Relaxed structures: AgAlSe2O8

In AgAlSe2O8, one Se atom in 8 was replaced by S or Ta. All runs used one cell of 48 atoms, in which the atoms and the lattice relaxed.

AgAlSe2O8 (C2/m), relaxed in r2SCAN+D3(BJ):
{"group": "C2/m", "cell": {"a": 8.036, "b": 5.307, "c": 7.131, "beta": 93.75}, "sites": [["Ag", "2a", 0, 0, 0], ["Al", "2c", 0, 0, 0.5], ["O", "4i", 0.201, 0.5, 0.0768], ["O", "4i", 0.23, 0, 0.5367], ["O", "8j", 0.011, 0.2486, 0.3066], ["Se", "4i", 0.1316, 0.5, 0.2832]]}

S substituting for Se in AgAlSe2O8 (C2/m), 1 in 8, relaxed in PBEsol:
48
Lattice="0.0894 5.2973 -7.3152 0.0894 -5.2973 -7.3152 -8.1411 -5.2973 0.0665" pbc="T T T"
O -0.067 -1.315 -12.385
O -0.067 1.315 -12.385
O -4.144 -1.358 -12.333
O -4.229 -4.084 -12.215
O -6.132 -5.297 -11.311
O -2.112 -2.665 -11.239
Al -7.974 -5.297 -10.943
Al -3.944 -2.678 -10.931
O -1.689 0 -10.721
O -5.775 -2.649 -10.65
O -3.737 -1.334 -9.571
O -7.789 -6.593 -9.539
O -7.789 -4.002 -9.539
O -3.719 -3.954 -9.509
Se -6.83 -7.955 -9.38
Se -2.719 -5.297 -9.392
Se -6.83 -2.64 -9.38
Se -2.733 0 -9.436
O -2.075 0 -7.952
O -6.196 -7.991 -7.882
O -2.006 -5.297 -7.936
O -6.196 -2.603 -7.882
Ag -4.009 -7.96 -7.283
Ag -8.045 -5.297 -7.26
Ag -4.009 -2.635 -7.283
Ag -7.923 0 -7.237
O -5.863 -5.297 -6.651
O -1.832 -2.637 -6.684
O -1.832 2.637 -6.684
O -5.75 0 -6.42
Se -5.213 -5.297 -5.161
Se -1.159 -2.647 -5.208
Se -1.159 2.647 -5.208
O -0.154 -1.313 -5.066
S -5.195 0 -5.077
O -0.154 1.313 -5.066
O -4.234 -3.939 -5.017
O -4.319 -1.213 -4.9
O -6.264 -5.297 -3.883
O -2.201 -2.632 -3.924
Al 0.029 0 -3.683
Al -4.033 -2.619 -3.616
O -1.81 0 -3.399
O -5.865 -2.648 -3.335
O -3.827 -3.964 -2.256
O -7.926 -6.611 -2.23
O -7.926 -3.983 -2.23
O -3.809 -1.343 -2.194

Ta substituting for Se in AgAlSe2O8 (C2/m), 1 in 8, spin-polarized, relaxed in r2SCAN:
48
Lattice="-0.0042 5.3912 -7.1176 -0.0042 -5.3912 -7.1176 -8.1673 -5.3912 -0.0493" pbc="T T T"
O -4.239 -3.869 -12.112
O -4.253 -1.311 -12.061
O -0.235 -1.323 -12.087
O -0.235 1.323 -12.087
O -6.466 -5.391 -10.994
O -2.194 -2.67 -10.918
Al -4.061 -2.682 -10.749
Al -0.037 0 -10.641
O -5.923 -2.712 -10.406
O -1.866 0 -10.391
O -8.059 -6.793 -9.363
O -8.059 -3.989 -9.363
O -3.851 -4.05 -9.323
O -3.912 -1.351 -9.347
Se -7.003 -8.068 -9.171
Se -2.882 -5.391 -9.172
Se -7.003 -2.715 -9.171
Se -2.955 0 -9.163
O -6.385 -7.991 -7.685
O -2.218 -5.391 -7.684
O -6.385 -2.791 -7.685
O -2.361 0 -7.662
Ag -4.087 -2.667 -7.128
Ag -0.035 0 -7.107
Ag -4.087 2.667 -7.128
O -6.144 0 -6.864
O -5.896 -5.391 -6.581
O -1.776 -2.628 -6.566
O -1.776 2.628 -6.566
Ta -5.279 0 -5.241
Se -5.244 -5.391 -5.109
Se -1.158 -2.685 -5.077
Se -1.158 2.685 -5.077
O -4.234 -1.522 -4.995
O -4.249 -4.08 -4.944
O -0.148 -1.37 -4.877
O -0.148 1.37 -4.877
O -6.3 -5.391 -3.848
O -2.19 -2.721 -3.801
Al -8.124 -5.391 -3.583
Al -4.056 -2.709 -3.631
O -5.918 -2.68 -3.288
O -1.801 0 -3.293
O -7.934 -6.719 -2.189
O -7.934 -4.063 -2.189
O -3.907 -4.04 -2.229
O -3.847 -1.341 -2.205
Ag -0.033 0 -0.031

Ta substituting for Se in AgAlSe2O8 (C2/m), 1 in 8, spin-polarized, relaxed in PBEsol:
48
Lattice="0.1389 5.4008 -7.1412 0.1389 -5.4008 -7.1412 -8.2499 -5.4008 0.1148" pbc="T T T"
O -4.069 -3.871 -12.068
O -0.032 -1.338 -12.103
O -0.032 1.338 -12.103
O -4.116 -1.316 -12.016
O -6.322 -5.401 -10.914
O -2.009 -2.666 -10.88
Al -3.884 -2.686 -10.699
Al 0.195 0 -10.676
O -5.756 -2.71 -10.35
O -1.648 0 -10.408
O -3.679 -4.053 -9.286
O -3.702 -1.355 -9.29
O -7.878 -6.789 -9.214
Se -2.693 -5.401 -9.155
O -7.878 -4.013 -9.214
Se -6.82 -8.088 -9.085
Se -6.82 -2.713 -9.085
Se -2.718 0 -9.147
O -2.024 -5.401 -7.659
O -2.075 0 -7.652
O -6.155 -8.032 -7.601
O -6.155 -2.77 -7.601
Ag -3.993 -2.611 -7.051
Ag 0.116 0 -7.13
Ag -3.993 2.611 -7.051
O -6.108 0 -6.747
O -5.957 -5.401 -6.477
O -1.806 -2.662 -6.535
O -1.806 2.662 -6.535
Ta -5.265 0 -5.133
Se -5.269 -5.401 -5.005
Se -1.14 -2.697 -5.05
Se -1.14 2.697 -5.05
O -4.255 -4.085 -4.874
O -4.208 -1.53 -4.927
O -0.13 -1.356 -4.91
O -0.13 1.356 -4.91
O -6.318 -5.401 -3.722
O -2.148 -2.735 -3.739
Al -4.023 -2.715 -3.557
Al -8.154 -5.401 -3.438
O -1.756 0 -3.271
O -5.894 -2.691 -3.209
O -7.936 -6.742 -2.062
O -7.936 -4.059 -2.062
O -3.841 -4.046 -2.148
O -3.818 -1.348 -2.145
Ag -0.04 0 -0.053

Ta substituting for Se in AgAlSe2O8 (C2/m), 1 in 8, spin-polarized, relaxed in r2SCAN+D3(BJ):
48
Lattice="-0.1157 5.3875 -6.9984 -0.1157 -5.3875 -6.9984 -8.0767 -5.3875 -0.1765" pbc="T T T"
Ag -4.265 -2.694 -14.08
O -4.333 -3.863 -12.005
O -4.324 -1.31 -11.944
O -0.369 -1.319 -11.9
O -0.369 1.319 -11.9
O -6.539 -5.387 -10.905
O -2.321 -2.676 -10.759
Al -4.184 -2.683 -10.632
Al -0.207 0 -10.455
O -6.043 -2.716 -10.333
O -2.035 0 -10.238
O -8.175 -6.783 -9.308
O -8.175 -3.992 -9.308
O -4.004 -4.046 -9.201
O -4.081 -1.355 -9.231
Se -7.126 -8.061 -9.1
Se -7.126 -2.714 -9.1
Se -3.035 -5.387 -9.04
Se -3.137 0 -9.022
O -6.531 -7.986 -7.608
O -2.37 -5.388 -7.555
O -6.531 -2.789 -7.608
O -2.586 0 -7.506
Ag -4.15 -2.694 -7.081
Ag -0.152 0 -6.986
O -6.121 0 -6.903
O -5.824 -5.387 -6.615
O -1.764 -2.63 -6.53
O -1.764 2.63 -6.53
Ta -5.252 0 -5.278
Se -5.199 -5.387 -5.133
Se -1.169 -2.681 -5.035
O -4.218 -1.525 -5.006
Se -1.169 2.681 -5.035
O -4.209 -4.077 -4.946
O -0.161 -1.367 -4.822
O -0.161 1.367 -4.822
O -6.262 -5.387 -3.878
O -2.205 -2.712 -3.761
Al -8.085 -5.387 -3.655
Al -4.068 -2.705 -3.633
O -5.927 -2.672 -3.335
O -1.853 0 -3.29
O -7.936 -6.713 -2.261
O -7.936 -4.062 -2.261
O -3.965 -4.033 -2.233
O -3.888 -1.342 -2.202
Ag -0.015 0 -0.013
